Relaxed crystal structures

ScCoH4 (Cmcm), no spin, relaxed in r2SCAN:
{"group": "Cmcm", "cell": {"a": 3.381, "b": 11.16, "c": 4.453}, "sites": [["Sc", "4c", 0, 0.3644, 0.25], ["Co", "4c", 0, 0.0998, 0.25], ["H", "4a", 0, 0, 0], ["H", "4c", 0, 0.5949, 0.25], ["H", "8f", 0, 0.194, 0.9917]]}

TiCrH4 (C2/m), relaxed in r2SCAN:
{"group": "C2/m", "cell": {"a": 5.363, "b": 3.068, "c": 10.13, "beta": 100.65}, "sites": [["Ti", "4i", 0.2054, 0, 0.6301], ["Cr", "4i", 0.3558, 0, 0.1139], ["H", "2a", 0, 0, 0], ["H", "2d", 0, 0.5, 0.5], ["H", "4i", 0.1431, 0, 0.4195], ["H", "4i", 0.2724, 0, 0.8228], ["H", "4i", 0.4382, 0, 0.2988]]}

ScFeH4 (Cmcm), relaxed in r2SCAN:
{"group": "Cmcm", "cell": {"a": 3.367, "b": 11.275, "c": 4.48}, "sites": [["Sc", "4c", 0, 0.364, 0.25], ["Fe", "4c", 0, 0.0994, 0.25], ["H", "4a", 0, 0, 0], ["H", "4c", 0, 0.5961, 0.25], ["H", "8f", 0, 0.1955, 0.9928]]}
